Relaxed point defects in SrSiO3 (Pm-3m)

Each is one defect in a periodic cell, named by the atoms that it adds and removes. Nearby atoms may have rearranged, and its site needn't be the most stable one. Unless it was free, the lattice is the bulk crystal's, which may come from another functional.

Rb in place of one Sr atom (O48RbSi16Sr15, charge +1), loosely relaxed in r2SCAN:
80
Lattice="7.3156 7.3156 0 7.3156 0 -7.3156 0 7.3156 -7.3156" pbc="T T T"
Si 9.389 9.384 -12.828
Si 12.804 12.801 -12.824
O 8.887 7.737 -12.737
O 7.742 8.882 -12.73
O 5.49 5.486 -10.96
Sr 10.95 7.318 -10.97
O 12.796 9.153 -10.984
Sr 7.322 10.946 -10.968
O 9.157 12.794 -10.983
Sr 7.283 7.278 -10.922
O 9.27 9.263 -10.887
Sr 11.027 11.022 -10.914
Sr 14.597 10.961 -10.938
Sr 10.965 14.595 -10.94
O 7.304 1.875 -9.173
O 1.879 7.3 -9.171
O 9.146 7.297 -9.172
O 7.301 9.141 -9.175
Si 9.129 12.805 -9.151
O 5.49 3.662 -9.114
O 3.666 5.486 -9.114
Si 5.483 5.478 -9.132
O 7.314 5.478 -9.124
Si 9.144 5.481 -9.139
O 5.481 7.309 -9.125
Si 5.485 9.14 -9.137
Si 12.807 9.125 -9.149
Si 9.177 9.173 -9.146
O 11.014 9.152 -9.091
O 9.155 11.011 -9.093
Sr 10.97 7.285 -7.363
Sr 7.286 10.967 -7.365
Sr 7.314 3.624 -7.334
Sr 3.671 3.666 -7.33
O 5.484 5.481 -7.275
O 9.151 5.481 -7.319
Sr 3.628 7.312 -7.332
Sr 7.318 7.314 -7.34
O 5.489 9.147 -7.32
O 9.125 9.124 -7.337
O 5.452 1.841 -7.24
O 1.845 5.448 -7.24
Si 5.225 1.769 -5.5
O 5.523 3.564 -5.485
O 9.172 3.712 -5.49
Si 1.773 5.222 -5.498
O 3.566 5.519 -5.484
Si 5.532 5.528 -5.484
O 7.324 5.471 -5.492
Si 9.164 5.523 -5.487
O 10.977 5.487 -5.492
O 5.476 7.319 -5.492
O 9.127 7.304 -5.492
O 12.745 7.319 -5.458
O 7.308 9.124 -5.49
Si 9.092 9.088 -5.485
O 10.874 9.118 -5.484
O 3.717 9.168 -5.494
Si 5.527 9.16 -5.487
O 9.122 10.87 -5.482
O 5.492 10.973 -5.492
O 7.324 12.741 -5.458
O 5.506 1.798 -3.751
O 1.801 5.503 -3.749
O 5.479 5.474 -3.709
Sr 3.672 3.667 -3.648
Sr 7.313 7.308 -3.626
O 9.129 9.124 -3.649
O 3.697 1.832 -1.886
O 5.488 3.645 -1.875
O 1.837 3.694 -1.887
O 7.31 5.431 -1.901
O 3.651 5.484 -1.875
O 5.434 7.308 -1.901
Si 1.834 1.832 -1.833
Si 5.5 5.496 -1.846
O 1.952 1.95 -0.052
Sr 3.705 3.7 -0.074
O 5.444 5.441 -0.025
Rb 7.304 7.302 -0.04

Rb in place of one Sr atom (O105RbSi35Sr34, charge -1), relaxed in r2SCAN:
175
Lattice="0 -7.3156 -10.9733 7.3156 -10.9733 0 -10.9733 0 7.3156" pbc="T T T"
Si 5.494 -16.467 -9.152
Si 1.821 -9.138 -9.151
O 3.65 -16.449 -9.139
O 5.481 -14.623 -9.134
Si 1.828 -12.793 -9.146
O 3.659 -12.802 -9.143
O 1.835 -10.981 -9.137
O -0.001 -9.193 -9.096
O -1.878 -7.316 -9.097
O 1.829 -16.458 -7.317
O 5.476 -16.454 -7.308
Sr -0.001 -14.632 -7.314
Sr 3.659 -14.632 -7.317
O 1.828 -12.806 -7.313
Sr -0.001 -10.976 -7.313
Sr 3.657 -10.972 -7.317
O -1.839 -9.155 -7.307
O 1.834 -9.152 -7.308
Sr -3.662 -7.317 -7.313
Sr -0.002 -7.317 -7.332
Si -1.835 -16.467 -5.478
O 0.007 -16.452 -5.493
Si 1.82 -16.461 -5.486
O -1.821 -14.624 -5.492
O 1.832 -14.629 -5.485
O 5.485 -14.632 -5.487
O -3.657 -12.806 -5.486
Si -1.829 -12.811 -5.485
O 0.002 -12.801 -5.485
Si 1.829 -12.802 -5.487
O 3.656 -12.801 -5.49
Si 5.488 -12.802 -5.478
O -5.484 -10.982 -5.486
O -1.83 -10.98 -5.482
O 1.827 -10.975 -5.486
Si -5.495 -9.15 -5.484
O -3.664 -9.149 -5.482
Si -1.833 -9.148 -5.493
O -0.004 -9.145 -5.49
Si 1.827 -9.144 -5.495
O 3.658 -9.144 -5.487
O -5.491 -7.319 -5.484
O -1.833 -7.32 -5.489
O 1.828 -7.316 -5.49
O -3.667 -5.488 -5.484
Si -1.834 -5.49 -5.495
O -0.003 -5.49 -5.491
O -1.78 -16.411 -3.656
Sr -3.657 -14.648 -3.656
Sr 0.003 -14.628 -3.657
Sr 3.659 -14.63 -3.657
O -5.484 -12.806 -3.654
O -1.828 -12.805 -3.654
O 1.828 -12.801 -3.659
O 5.479 -12.808 -3.665
Sr -7.313 -10.978 -3.657
Sr -3.657 -10.978 -3.655
Sr -0.001 -10.972 -3.657
Sr 3.655 -10.972 -3.66
O -9.096 -9.195 -3.658
O -5.489 -9.149 -3.654
O -1.831 -9.146 -3.658
O 1.824 -9.143 -3.665
Sr -7.332 -7.318 -3.657
Sr -3.662 -7.318 -3.657
Sr -0.003 -7.316 -3.662
O -5.49 -5.488 -3.657
O -1.833 -5.492 -3.665
O 1.828 -5.49 -3.667
Sr -0.001 -3.661 -3.662
O 5.438 -10.972 -1.877
O 0 -1.877 -1.878
O -3.658 -16.412 -1.779
O -1.819 -14.623 -1.819
Si -5.484 -12.81 -1.824
O -3.654 -12.805 -1.825
Si -1.825 -12.809 -1.825
O 0.007 -12.798 -1.827
Si 1.837 -12.8 -1.828
O 3.65 -12.808 -1.837
Si 5.494 -12.794 -1.822
O -5.482 -10.98 -1.825
O -1.827 -10.974 -1.827
O 1.832 -10.969 -1.829
O -7.307 -9.155 -1.819
Si -5.493 -9.149 -1.825
O -3.658 -9.147 -1.827
Si -1.829 -9.144 -1.829
O 0.001 -9.142 -1.831
Si 1.835 -9.141 -1.832
O 3.649 -9.134 -1.839
O -9.096 -7.317 -1.78
O -5.49 -7.32 -1.828
O -1.83 -7.315 -1.831
O 1.824 -7.309 -1.833
Si -9.151 -5.495 -1.835
O -7.308 -5.481 -1.821
Si -5.495 -5.489 -1.829
O -3.665 -5.491 -1.83
Si -1.832 -5.48 -1.833
O -0.004 -5.484 -1.833
Si 1.826 -5.479 -1.834
O -5.487 -3.658 -1.829
O -1.839 -3.666 -1.839
Sr -3.657 -14.628 0.004
O -5.485 -12.799 0.009
O -1.825 -12.797 0.007
O 1.832 -12.801 0
Sr -3.655 -10.973 0.004
Sr 0.004 -10.97 -0.001
Sr 3.675 -10.972 -0.001
O -5.482 -9.146 0.007
O -1.827 -9.143 0.001
O 1.831 -9.141 -0.004
O 5.438 -9.094 -0.001
Sr -7.313 -7.316 0.002
Sr -3.657 -7.317 -0.001
Sr -0.001 -7.312 -0.003
Sr 3.655 -7.311 -0.001
O -9.137 -5.481 0.007
O -5.486 -5.488 0.001
O -1.829 -5.484 -0.004
O 1.826 -5.483 -0.003
Sr -7.317 -3.659 -0.001
Sr -3.66 -3.66 -0.001
Sr -0.001 -3.641 -0.002
O -1.877 -1.877 -0.001
Rb 0 0 0
O -3.654 -12.799 1.833
Si -1.824 -12.8 1.837
O 0.009 -12.801 1.826
O -5.485 -10.973 1.832
O -1.825 -10.969 1.831
O 1.833 -10.97 1.826
Si -5.485 -9.145 1.838
O -3.654 -9.144 1.832
Si -1.825 -9.141 1.835
O 0.007 -9.14 1.824
Si 1.837 -9.139 1.826
O -5.485 -7.314 1.828
O -1.827 -7.309 1.824
O 1.826 -7.306 1.828
Si -9.146 -5.487 1.82
O -7.313 -5.488 1.832
Si -5.487 -5.487 1.829
O -3.659 -5.488 1.827
Si -1.828 -5.478 1.827
O 0 -5.483 1.828
O -9.143 -3.656 1.829
O -5.49 -3.66 1.828
O -1.836 -3.665 1.834
Si -5.478 -1.828 1.828
O -3.665 -1.837 1.835
Si -1.822 -1.822 1.821
O -1.819 -9.134 3.649
O -9.134 -1.834 3.65
Sr -3.656 -10.973 3.674
Sr 0.004 -10.972 3.655
O -5.492 -9.137 3.65
Sr -7.315 -7.317 3.659
Sr -3.657 -7.313 3.655
O -5.485 -5.483 3.656
O -1.829 -5.487 3.658
Sr -7.317 -3.657 3.659
Sr -3.657 -3.657 3.657
O -5.486 -1.831 3.659
O -1.779 -10.973 5.438
O -3.656 -9.096 5.438
Si -5.478 -9.151 5.494
O -5.493 -7.308 5.479
O -7.317 -5.487 5.485
Si -5.486 -5.496 5.488
O -9.139 -3.666 5.476
Si -9.151 -1.822 5.494
O -7.307 -1.839 5.481
